Relaxed structures from a DFT study of interstitial H near the interface of amorphous Al2O3 on amorphous InGaZn4O7

They can include metastable forms and reference structures, such as a clean host or a free molecule. Learned potentials proposed many of the starting structures, and made any amorphous part.

A periodic cell (Al52Ga11HIn11O155Zn44, net moment 1 μB), relaxed in r2SCAN:
274
Lattice="11 0 0 0 11 0 0 0 25.5228" pbc="T T T"
Al 3.613 1.355 0.033
Zn 3.546 4.386 0.062
Zn 0.546 1.334 0.204
O 5.495 3.88 0.17
O 8.554 7.751 0.172
Al 10.669 4.572 0.361
Zn 2.22 6.972 0.408
Zn 5.077 8.63 0.392
Ga 6.63 0.495 0.523
Zn 10.5 7.895 0.476
O 6.998 9.726 0.586
In 7.548 5.803 0.682
O 3.197 8.848 0.797
Zn 8.602 2.3 1.432
O 2.978 5.593 1.45
O 5.988 7.195 1.431
O 3.939 1.871 1.691
O 10.408 1.547 1.815
O 6.856 1.357 2.128
O 7.736 3.967 2.066
O 10.842 4.456 2.147
O 0.873 7.587 2.1
In 7.733 8.431 2.127
In 5.683 3.188 2.285
Zn 4.455 6.499 2.4
O 8.655 6.566 2.547
Zn 1.347 5.671 2.607
Zn 2.375 8.875 2.642
Zn 10.687 10.873 2.742
O 9.543 9.325 2.948
Ga 3.049 0.95 3.039
O 1.664 10.669 3.003
Zn 0.317 2.755 3.176
O 4.863 4.862 3.345
In 8.93 4.798 3.642
Zn 10.505 7.669 3.55
O 3.792 7.889 3.641
O 6.955 9.573 3.66
Zn 6.31 0.6 3.849
O 2.145 2.403 3.818
O 4.392 10.96 3.805
O 5.455 2.48 4.402
Zn 5.259 8.949 4.442
O 1.94 5.452 4.47
Ga 8.662 10.005 4.599
O 10.181 3.339 4.717
In 3.414 3.827 4.695
O 10.293 0.154 4.753
Zn 5.736 5.758 4.848
O 0.961 8.398 4.859
O 9.949 6.318 5.023
Zn 1.088 10.361 5.048
Zn 2.62 7.266 5.109
O 7.561 5.01 5.286
O 7.672 0.422 5.351
O 6.371 7.396 5.567
Zn 4.304 0.548 5.678
In 0.362 4.813 5.773
O 8.946 8.659 5.829
Zn 9.432 1.577 5.858
Ga 8.156 6.872 5.895
O 4.654 4.662 6.113
O 2.441 0.21 6.157
In 6.448 3.247 6.164
O 5.022 9.753 6.21
In 10.799 8 6.607
O 1.864 3.555 6.659
Zn 1.509 1.64 6.943
O 3.291 7.669 6.87
Zn 6.641 10.762 6.887
O 5.414 1.44 7.059
O 8.199 2.443 7.122
Zn 5.356 8.12 7.229
O 0.593 6.185 7.434
Zn 2.872 9.577 7.358
O 10.717 1.432 7.554
O 8.716 6.874 7.732
O 0.878 9.377 7.653
Zn 4.655 5.08 8.004
O 6.237 4.001 8.232
Zn 2.341 6.796 8.284
Zn 9.72 2.858 8.444
O 6.738 9.582 8.415
Ga 1.984 3.791 8.522
O 5.593 6.728 8.537
Zn 4.219 1.153 8.558
Zn 0.098 10.83 8.619
Zn 6.958 2.258 8.7
Zn 7.291 5.634 8.724
O 2.567 2.084 8.94
Zn 10.268 5.767 8.903
O 3.843 10.269 8.934
O 8.803 4.497 9.197
O 3.11 5.065 9.184
In 8.315 8.459 9.151
O 0.367 3.963 9.356
O 9.502 10.114 9.627
O 5.687 1.371 9.92
O 8.574 2.047 10.05
O 2.435 7.573 9.997
Zn 5.663 10.19 10.04
O 10.442 7.104 10.31
O 1.134 10.933 10.303
Zn 5.526 7.23 10.393
O 7.536 7.032 10.46
Ga 8.512 0.333 10.697
In 2.822 9.557 10.668
Ga 8.394 3.76 10.868
In 2.165 1.652 10.999
Ga 1.071 7.187 11.143
O 4.763 8.812 11.235
Zn 0.332 4.292 11.287
Zn 3.415 5.109 11.262
Zn 10.725 9.857 11.31
O 7.147 10.345 11.307
Ga 5.436 2.429 11.38
O 6.654 3.83 11.413
O 3.752 3.178 11.641
O 3.506 0.273 11.816
O 9.547 4.857 11.791
Zn 8.992 6.901 11.8
O 4.917 6.122 11.96
O 9.653 0.308 12.148
O 0.68 2.579 12.148
O 1.561 5.629 12.112
O 1.234 8.785 12.051
O 9.403 8.659 12.607
Zn 6.437 5.279 12.76
Zn 4.83 7.885 12.945
Ga 10.176 1.793 13.003
Zn 7.78 9.645 12.997
O 5.689 1.571 13.12
O 8.613 2.785 13.233
Al 4.149 0.517 13.411
O 7.999 6.136 13.633
Zn 9.277 4.691 13.747
Zn 0.028 8.727 13.656
Zn 4.257 3.297 13.891
Al 1.347 5.54 14.032
O 3.224 7.438 14.087
O 6.42 8.357 14.078
Ga 7.078 2.377 14.181
Zn 1.563 2.606 14.227
O 0.21 6.919 14.214
O 3.229 1.658 14.279
O 6.127 4.049 14.328
O 2.722 4.409 14.264
O 4.247 9.977 14.347
O 0.012 4.232 14.379
O 0.081 1.344 14.48
O 7.231 10.695 14.607
H 3.628 6.799 14.751
O 1.29 9.747 14.793
Al 7.598 7.289 14.95
Al 2.859 8.959 14.985
Al 5.821 9.786 15.24
Al 0.354 0.053 15.576
O 7.794 1.91 15.849
O 9.041 7.906 15.825
Al 8.11 0.205 16.025
Al 5.829 4.805 16.036
O 1.365 5.675 16.024
O 4.206 5.788 15.976
Al 10.925 6.879 15.962
O 9.707 10.474 15.965
O 4.597 3.322 16.212
Al 0.061 4.184 16.214
Al 2.966 4.395 16.158
O 6.716 6.424 16.19
O 1.607 3.153 16.268
O 5.351 0.21 16.549
O 9.903 5.592 16.559
O 3.104 8.368 16.612
O 6.284 8.909 16.698
O 7.343 4.216 16.955
O 0.299 8.267 17.047
Al 9.697 9.041 16.998
O 0.897 0.508 17.104
Al 4.866 1.828 17.131
O 9.999 3.139 17.18
Al 8.018 2.653 17.496
Al 3.518 6.493 17.512
Al 1.631 1.964 17.559
Al 8.497 5.386 17.577
O 7.73 10.91 17.745
Al 6.387 7.475 17.792
O 3.049 4.76 17.942
Al 1.866 8.656 17.866
O 3.31 1.522 17.955
Al 6.05 10.251 17.986
O 6.216 2.356 18.228
O 5.032 6.521 18.453
O 7.741 6.63 18.58
O 2.387 7.202 18.656
O 9.494 9.436 18.703
O 8.909 1.879 18.91
O 1.138 2.945 18.941
O 2.227 10.034 18.864
Al 10.249 3.128 19.045
O 9.096 4.56 19.113
O 5.927 8.815 19.078
Al 8.951 0.14 19.227
O 5.101 0.149 19.344
Al 3.34 0.341 19.276
Al 2.51 4.19 19.511
Al 5.749 3.101 19.736
O 3.95 3.114 20.108
O 6.446 4.697 20.087
O 1.11 5.299 20.072
Al 5.184 5.928 20.118
Al 9.996 8.498 20.087
Al 8.151 5.633 20.183
O 0.722 8.416 20.155
O 10.676 0.258 20.282
Al 1.999 6.964 20.364
Al 1.178 10.151 20.448
O 9.329 6.985 20.479
O 3.55 5.582 20.643
Al 5.022 8.645 20.591
O 7.773 10.859 20.557
O 2.449 0.423 20.811
Al 6.113 0.353 20.89
O 10.513 3.043 20.907
O 3.296 8.334 20.997
O 5.91 2.079 21.165
O 5.848 7.163 21.205
Al 0.544 4.368 21.43
Al 10.732 1.454 21.663
O 9.504 9.187 21.653
O 5.297 9.986 21.67
Al 4.258 2.631 21.857
O 2.168 3.771 22.038
O 8.349 5.556 22.046
O 1.815 6.641 22.158
Al 9.016 7.299 22.209
Al 8.414 10.503 22.234
O 0.947 10.06 22.383
O 9.229 1.152 22.533
Al 3.267 5.334 22.526
Al 2.34 0.322 22.606
O 3.959 1.147 22.78
O 4.7 4.09 22.814
Al 2.962 8.07 22.774
O 1.054 1.626 22.927
O 6.834 0.325 22.988
O 10.764 4.809 22.969
O 7.621 7.943 23.02
Al 5.964 7.22 23.108
O 4.199 6.824 23.169
O 10.428 7.494 23.286
O 7.532 3.381 23.403
Al 8.934 4.583 23.36
Al 10.612 9.308 23.405
Al 5.062 10.557 23.4
O 3.253 9.841 23.499
Al 7.887 1.666 23.564
Al 0.806 6.354 23.682
Al 1.629 3.268 23.776
O 8.961 9.957 23.904
Al 6.02 4.218 24.012
O 2.258 5.087 24.095
O 5.74 8.867 24.105
O 6.523 5.878 24.22
O 1.931 7.86 24.25
Al 7.698 8.893 24.568
O 3.017 2.741 24.744
Al 2.112 9.567 25.029
O 5.041 0.411 25.086
O 0.386 3.161 25.108
O 9.06 4.724 25.137
O 0.288 9.531 25.115
O 8 1.472 25.285
O 0.324 6.141 25.442
O 2.166 0.328 25.478

A periodic cell (Al52Ga11HIn11O155Zn44, net moment 1 μB), relaxed in r2SCAN:
274
Lattice="11 0 0 0 11 0 0 0 25.5228" pbc="T T T"
Al 3.621 1.352 0.036
Zn 3.565 4.391 0.051
Zn 0.553 1.33 0.205
O 5.511 3.88 0.16
O 8.561 7.753 0.172
Al 10.678 4.574 0.349
Zn 2.239 6.968 0.384
Zn 10.511 7.895 0.45
Zn 5.086 8.631 0.388
Ga 6.639 0.494 0.52
O 7.003 9.725 0.588
In 7.558 5.808 0.671
O 3.203 8.845 0.787
Zn 8.613 2.298 1.425
O 2.988 5.596 1.439
O 6.001 7.197 1.43
O 3.957 1.863 1.694
O 10.415 1.542 1.82
O 6.873 1.354 2.126
O 7.746 3.971 2.051
O 10.848 4.46 2.136
O 0.872 7.594 2.086
In 7.742 8.44 2.134
In 5.697 3.182 2.276
Zn 4.462 6.503 2.39
O 8.673 6.574 2.544
Zn 1.351 5.679 2.586
Zn 2.366 8.882 2.626
Zn 10.689 10.884 2.779
Ga 3.059 0.948 3.042
O 9.542 9.333 2.982
O 1.67 10.674 3.018
Zn 0.325 2.762 3.168
O 4.862 4.855 3.324
Zn 10.501 7.663 3.528
In 8.937 4.799 3.629
O 3.797 7.902 3.62
O 6.965 9.584 3.67
O 2.154 2.409 3.804
O 4.408 10.967 3.814
Zn 6.337 0.614 3.864
O 5.489 2.48 4.396
Zn 5.248 8.983 4.418
O 1.937 5.462 4.454
Ga 8.664 9.999 4.639
O 10.186 3.349 4.703
In 3.409 3.837 4.679
O 10.298 0.155 4.789
Zn 5.756 5.74 4.813
O 0.961 8.407 4.839
O 9.944 6.337 5.025
Zn 2.618 7.279 5.076
Zn 1.099 10.368 5.079
O 7.57 4.999 5.273
O 7.678 0.417 5.393
O 6.38 7.383 5.533
Zn 4.323 0.56 5.684
In 0.355 4.821 5.757
Zn 9.44 1.58 5.899
Ga 8.155 6.851 5.908
O 8.927 8.664 5.898
O 4.661 4.662 6.085
O 2.461 0.231 6.168
In 6.466 3.237 6.167
O 5.042 9.754 6.214
O 1.849 3.571 6.643
In 10.815 8.005 6.584
O 3.281 7.7 6.837
Zn 6.643 10.752 6.933
Zn 1.514 1.641 6.981
O 5.427 1.442 7.064
O 8.218 2.481 7.141
Zn 5.338 8.081 7.15
O 0.574 6.188 7.426
Zn 2.887 9.608 7.377
O 10.714 1.469 7.592
O 0.868 9.425 7.612
O 8.681 6.811 7.748
Zn 4.66 5.078 7.964
O 6.235 4.015 8.218
Zn 2.321 6.819 8.232
Zn 9.705 2.871 8.523
Ga 1.964 3.818 8.5
O 5.583 6.727 8.501
O 6.754 9.584 8.481
Zn 4.226 1.201 8.562
Zn 0.06 10.836 8.627
Zn 6.991 2.312 8.749
Zn 7.293 5.594 8.812
O 2.553 2.105 8.888
Zn 10.231 5.726 8.898
O 3.88 10.297 8.957
O 3.107 5.112 9.123
In 8.404 8.474 9.098
O 0.391 4.015 9.402
O 8.79 4.469 9.351
O 9.502 10.146 9.696
O 5.673 1.431 9.941
O 2.41 7.656 9.919
O 8.544 2.043 10.071
Zn 5.686 10.313 10.07
O 10.396 7.161 10.222
Zn 5.585 7.543 10.186
O 1.153 10.972 10.272
O 7.483 7.094 10.431
In 2.811 9.596 10.668
Ga 8.527 0.368 10.806
In 2.145 1.692 10.973
Ga 1.034 7.259 11.045
Ga 8.412 3.689 11.079
Zn 3.347 5.088 11.126
O 4.742 8.776 11.276
Ga 5.395 2.518 11.385
O 6.587 3.96 11.355
Zn 0.363 4.392 11.35
Zn 10.759 9.992 11.387
O 7.114 10.416 11.388
O 3.681 3.197 11.493
Zn 8.956 6.973 11.721
O 3.492 0.285 11.802
O 9.573 4.964 11.839
O 1.163 8.811 12.025
O 0.702 2.66 12.144
O 1.653 5.767 12.053
O 9.727 0.407 12.196
O 4.75 5.931 12.407
O 9.377 8.662 12.643
Zn 6.596 5.252 12.824
O 8.45 2.673 12.891
Zn 4.746 7.949 13.023
Zn 7.75 9.627 13.029
O 5.607 1.659 13.136
Ga 10.167 1.969 13.101
H 4.276 5.637 13.209
Al 4.101 0.532 13.405
O 8.019 6.266 13.634
Zn 10.996 8.627 13.677
Zn 9.684 5.302 13.783
O 2.991 7.538 13.875
Al 1.943 6.089 14.022
Ga 7.117 2.404 14.126
Zn 1.547 2.727 14.121
Zn 4.318 3.209 14.113
O 6.353 8.352 14.121
O 2.776 4.473 14.197
O 0.184 6.719 14.212
O 3.145 1.652 14.268
O 4.229 9.982 14.331
O 0.17 1.273 14.418
O 10.586 3.781 14.387
O 6.202 4.059 14.371
O 7.204 10.679 14.612
O 1.236 9.647 14.822
Al 2.844 8.923 14.947
Al 7.581 7.342 14.995
Al 5.791 9.79 15.274
Al 0.366 0.02 15.548
O 7.812 1.905 15.779
O 1.767 5.995 15.945
O 9.071 7.829 15.857
Al 8.136 0.197 15.99
O 4.343 5.712 16.005
Al 0.141 6.746 16.041
O 9.715 10.429 15.957
Al 10.775 3.803 16.114
Al 2.948 4.467 16.134
Al 5.901 4.789 16.074
O 1.51 3.262 16.241
O 4.579 3.252 16.163
O 6.813 6.393 16.237
O 5.322 0.168 16.563
O 10.095 5.435 16.595
O 3.186 8.415 16.589
O 6.392 8.918 16.706
O 7.394 4.173 17
Al 9.742 8.984 16.984
O 0.912 0.543 17.054
Al 4.838 1.794 17.122
O 0.342 8.211 17.07
O 9.86 2.887 17.242
Al 3.536 6.505 17.429
Al 1.625 2.006 17.521
Al 7.968 2.55 17.534
Al 8.553 5.379 17.557
O 7.739 0.028 17.733
Al 6.431 7.472 17.808
Al 1.928 8.662 17.84
O 3.287 1.54 17.946
O 3.057 4.751 17.921
Al 6.086 10.262 17.996
O 6.169 2.344 18.208
O 5.043 6.55 18.442
O 7.792 6.617 18.578
O 2.433 7.207 18.632
O 9.479 9.439 18.679
O 2.224 10.047 18.843
O 1.099 2.951 18.914
O 8.792 1.914 19.096
Al 10.207 3.084 19.104
O 9.175 4.584 19.103
O 5.97 8.826 19.08
O 5.094 0.147 19.338
Al 8.944 0.152 19.252
Al 3.332 0.354 19.264
Al 2.509 4.195 19.481
Al 5.745 3.101 19.727
O 3.943 3.113 20.095
O 6.462 4.694 20.06
O 1.135 5.301 20.069
Al 5.198 5.931 20.093
O 0.732 8.417 20.143
Al 10.004 8.507 20.072
Al 8.189 5.628 20.166
O 10.675 0.261 20.265
Al 2.026 6.966 20.341
Al 1.182 10.151 20.43
O 9.349 6.992 20.477
O 3.57 5.584 20.635
Al 5.037 8.646 20.579
O 7.754 10.811 20.559
O 2.445 0.429 20.8
Al 6.107 0.353 20.891
O 10.538 3.034 20.94
O 3.306 8.34 20.983
O 5.902 2.079 21.156
O 5.859 7.162 21.194
Al 0.572 4.369 21.427
O 9.521 9.192 21.649
Al 10.742 1.437 21.675
O 5.293 9.984 21.669
Al 4.243 2.639 21.848
O 2.192 3.76 22.042
O 8.367 5.552 22.033
O 1.83 6.643 22.145
Al 9.029 7.299 22.201
Al 8.405 10.486 22.233
O 0.948 10.07 22.367
O 9.23 1.133 22.525
Al 3.285 5.338 22.515
Al 2.347 0.322 22.595
O 3.96 1.151 22.773
O 4.713 4.091 22.807
Al 2.971 8.072 22.759
O 1.064 1.62 22.937
O 6.832 0.326 22.984
O 10.785 4.814 22.964
O 7.631 7.945 23.01
Al 5.974 7.221 23.093
O 4.21 6.831 23.161
Al 8.952 4.579 23.346
O 10.437 7.496 23.283
O 7.548 3.379 23.393
Al 10.615 9.312 23.389
Al 5.065 10.559 23.397
O 3.255 9.845 23.492
Al 7.894 1.662 23.555
Al 0.818 6.356 23.668
Al 1.643 3.266 23.778
O 8.962 9.953 23.901
Al 6.035 4.217 24
O 2.275 5.09 24.089
O 5.752 8.868 24.101
O 6.534 5.88 24.21
O 1.937 7.864 24.236
Al 7.701 8.889 24.566
O 3.026 2.74 24.751
Al 2.118 9.569 25.021
O 5.048 0.409 25.084
O 0.394 3.158 25.106
O 9.072 4.73 25.124
O 0.295 9.537 25.099
O 8.006 1.471 25.278
O 0.339 6.142 25.431
O 2.175 0.325 25.491

A periodic cell (Al52Ga11HIn11O155Zn44, net moment 1 μB), relaxed in r2SCAN:
274
Lattice="11 0 0 0 11 0 0 0 25.5228" pbc="T T T"
Al 3.634 1.354 0.032
Zn 3.576 4.393 0.052
Zn 0.565 1.332 0.203
O 5.522 3.882 0.157
O 8.573 7.752 0.171
Al 10.694 4.574 0.354
Zn 2.243 6.975 0.395
Zn 5.098 8.634 0.386
Ga 6.649 0.497 0.521
Zn 10.521 7.896 0.453
O 7.017 9.728 0.584
In 7.572 5.809 0.67
O 3.217 8.85 0.79
Zn 8.617 2.306 1.422
O 2.995 5.598 1.44
O 6.012 7.199 1.427
O 3.962 1.868 1.689
O 10.42 1.55 1.81
O 7.755 3.98 2.049
O 6.875 1.359 2.125
O 10.86 4.463 2.14
O 0.886 7.596 2.087
In 7.746 8.442 2.131
In 5.705 3.193 2.274
Zn 4.467 6.515 2.387
O 8.69 6.583 2.548
Zn 1.364 5.681 2.596
Zn 2.383 8.885 2.63
Zn 10.681 10.887 2.755
Ga 3.058 0.957 3.033
O 9.545 9.336 2.969
O 1.668 10.677 2.999
Zn 0.323 2.763 3.17
O 4.871 4.869 3.316
Zn 10.503 7.663 3.52
In 8.939 4.806 3.634
O 3.805 7.904 3.632
O 6.962 9.586 3.664
O 2.152 2.41 3.804
O 4.39 10.979 3.828
Zn 6.31 0.623 3.86
O 5.486 2.502 4.386
O 1.948 5.464 4.463
Zn 5.274 8.955 4.453
Ga 8.658 10.013 4.621
O 10.18 3.348 4.705
In 3.423 3.833 4.668
O 10.293 0.164 4.772
Zn 5.748 5.765 4.81
O 0.962 8.406 4.843
O 9.955 6.34 5.031
Zn 1.091 10.365 5.026
Zn 2.628 7.284 5.094
O 7.567 5.023 5.268
O 7.677 0.444 5.361
O 6.356 7.396 5.573
Zn 4.277 0.534 5.703
In 0.364 4.813 5.758
Zn 9.421 1.592 5.886
Ga 8.137 6.865 5.904
O 8.917 8.673 5.873
O 4.66 4.68 6.072
O 2.409 0.193 6.187
In 6.448 3.257 6.17
O 5.059 9.772 6.215
O 1.843 3.543 6.639
In 10.789 7.972 6.568
O 3.282 7.706 6.86
Zn 6.642 10.822 6.911
Zn 1.48 1.634 6.97
O 5.381 1.471 7.054
O 8.188 2.474 7.144
Zn 5.346 8.156 7.245
O 0.569 6.166 7.437
Zn 2.831 9.592 7.397
O 10.687 1.442 7.593
O 8.698 6.842 7.734
O 0.85 9.293 7.707
Zn 4.69 5.179 7.927
O 6.236 4.062 8.21
Zn 2.28 6.859 8.248
Zn 9.678 2.869 8.514
Ga 1.967 3.814 8.493
O 6.749 9.672 8.46
Zn 4.204 1.165 8.562
O 5.598 6.793 8.573
Zn 0.026 10.784 8.582
Zn 6.947 2.354 8.77
Zn 7.299 5.636 8.82
O 2.542 2.1 8.91
Zn 10.239 5.727 8.918
O 3.853 10.275 8.944
O 3.108 5.121 9.038
In 8.353 8.512 9.053
O 8.788 4.489 9.35
O 0.395 3.98 9.408
O 9.482 10.142 9.685
O 5.611 1.46 9.956
O 2.53 7.518 10.038
O 8.518 2.065 10.054
Zn 5.712 10.285 10.092
O 1.151 10.862 10.209
O 10.452 7.14 10.251
O 7.567 7.137 10.418
Zn 5.612 7.38 10.418
In 2.859 9.572 10.693
Ga 8.564 0.401 10.808
In 1.999 1.614 10.904
Zn 3.428 5.594 10.943
Ga 8.416 3.701 11.084
Ga 1.049 7.253 11.104
Zn 0.406 4.399 11.343
O 4.795 8.905 11.294
Ga 5.417 2.512 11.42
O 3.651 3.321 11.442
O 6.596 3.928 11.387
Zn 10.738 9.927 11.359
O 7.14 10.496 11.418
Zn 8.986 6.97 11.728
O 3.42 0.362 11.816
O 9.609 4.94 11.838
O 4.961 6.192 11.937
O 1.196 8.819 12.039
O 9.846 0.469 12.113
O 1.694 5.749 12.069
O 0.766 2.681 12.175
H 3.335 3.583 12.33
O 9.401 8.688 12.637
Zn 6.451 5.32 12.8
O 8.466 2.641 12.881
Zn 4.76 7.871 13.004
Zn 7.73 9.608 13.015
O 5.593 1.68 13.147
Ga 10.199 1.992 13.118
Al 4.092 0.525 13.408
O 8.006 6.245 13.606
Zn 0.015 8.616 13.688
Zn 9.674 5.283 13.777
O 3.018 7.519 13.865
Al 2.01 6.045 13.984
Ga 7.151 2.432 14.127
O 6.37 8.351 14.115
Zn 1.576 2.676 14.172
O 2.801 4.39 14.177
O 0.208 6.695 14.178
O 3.197 1.647 14.333
Zn 4.401 3.176 14.289
O 4.238 9.983 14.336
O 0.2 1.244 14.414
O 10.558 3.743 14.391
O 6.224 4.082 14.382
O 7.216 10.681 14.609
O 1.26 9.627 14.836
Al 2.871 8.899 14.939
Al 7.597 7.324 14.971
Al 5.807 9.784 15.267
Al 0.384 10.999 15.556
O 7.828 1.907 15.782
O 9.094 7.812 15.831
O 1.777 5.955 15.901
Al 8.151 0.194 15.986
O 4.349 5.699 16.015
Al 0.162 6.729 16.003
O 9.729 10.415 15.955
Al 10.784 3.792 16.113
Al 2.942 4.476 16.148
Al 5.925 4.805 16.097
O 4.632 3.259 16.248
O 6.822 6.402 16.233
O 1.52 3.251 16.253
O 5.342 0.164 16.574
O 10.119 5.426 16.589
O 3.204 8.387 16.585
O 6.414 8.918 16.707
O 7.418 4.176 17.013
Al 9.756 8.961 16.974
O 0.919 0.538 17.061
O 0.359 8.185 17.057
Al 4.87 1.775 17.169
O 9.876 2.885 17.251
Al 3.571 6.505 17.442
Al 1.639 1.995 17.536
Al 7.989 2.546 17.543
Al 8.593 5.369 17.568
O 7.762 0.027 17.733
Al 6.46 7.469 17.804
Al 1.942 8.647 17.831
O 3.054 4.76 17.928
O 3.301 1.528 17.959
Al 6.111 10.253 17.996
O 6.21 2.332 18.237
O 5.077 6.536 18.444
O 7.824 6.615 18.572
O 2.458 7.205 18.637
O 9.498 9.427 18.67
O 2.236 10.034 18.837
O 1.119 2.945 18.925
O 8.817 1.907 19.104
Al 10.229 3.077 19.112
O 9.204 4.581 19.114
O 5.989 8.818 19.081
Al 8.964 0.144 19.249
O 5.112 0.142 19.337
Al 3.348 0.332 19.267
Al 2.527 4.194 19.491
Al 5.775 3.103 19.744
O 3.97 3.119 20.096
O 6.49 4.696 20.07
O 1.151 5.3 20.074
Al 5.22 5.928 20.102
O 0.747 8.409 20.144
Al 10.019 8.502 20.07
Al 8.211 5.626 20.172
O 10.693 0.253 20.264
Al 2.042 6.965 20.344
Al 1.198 10.141 20.431
O 9.366 6.99 20.481
O 3.589 5.585 20.637
Al 5.054 8.643 20.581
O 7.771 10.805 20.557
O 2.462 0.416 20.799
Al 6.126 0.351 20.892
O 10.555 3.03 20.946
O 3.324 8.339 20.985
O 5.919 2.075 21.167
O 5.877 7.162 21.197
Al 0.589 4.365 21.43
O 9.537 9.188 21.647
Al 10.758 1.429 21.677
O 5.307 9.984 21.667
Al 4.256 2.639 21.851
O 2.212 3.756 22.038
O 8.387 5.551 22.038
O 1.848 6.643 22.147
Al 9.046 7.299 22.204
Al 8.422 10.481 22.232
O 0.962 10.068 22.368
O 9.245 1.129 22.524
Al 3.302 5.339 22.518
Al 2.362 0.318 22.596
O 3.973 1.149 22.772
O 4.731 4.093 22.806
Al 2.988 8.071 22.762
O 1.08 1.618 22.935
O 6.849 0.321 22.983
O 10.804 4.811 22.966
O 7.647 7.947 23.01
Al 5.991 7.221 23.097
O 4.227 6.83 23.163
Al 8.97 4.577 23.35
O 10.454 7.495 23.285
O 7.565 3.378 23.393
Al 10.632 9.31 23.392
Al 5.08 10.558 23.396
O 3.271 9.843 23.492
Al 7.908 1.659 23.554
Al 0.836 6.355 23.671
Al 1.658 3.267 23.777
O 8.979 9.951 23.901
Al 6.052 4.216 24
O 2.289 5.089 24.087
O 5.766 8.867 24.1
O 6.551 5.879 24.209
O 1.954 7.863 24.239
Al 7.716 8.891 24.566
O 3.044 2.743 24.745
Al 2.132 9.569 25.022
O 5.06 0.409 25.082
O 0.412 3.161 25.106
O 9.087 4.727 25.127
O 0.309 9.535 25.102
O 8.017 1.471 25.277
O 0.351 6.142 25.432
O 2.188 0.328 25.483
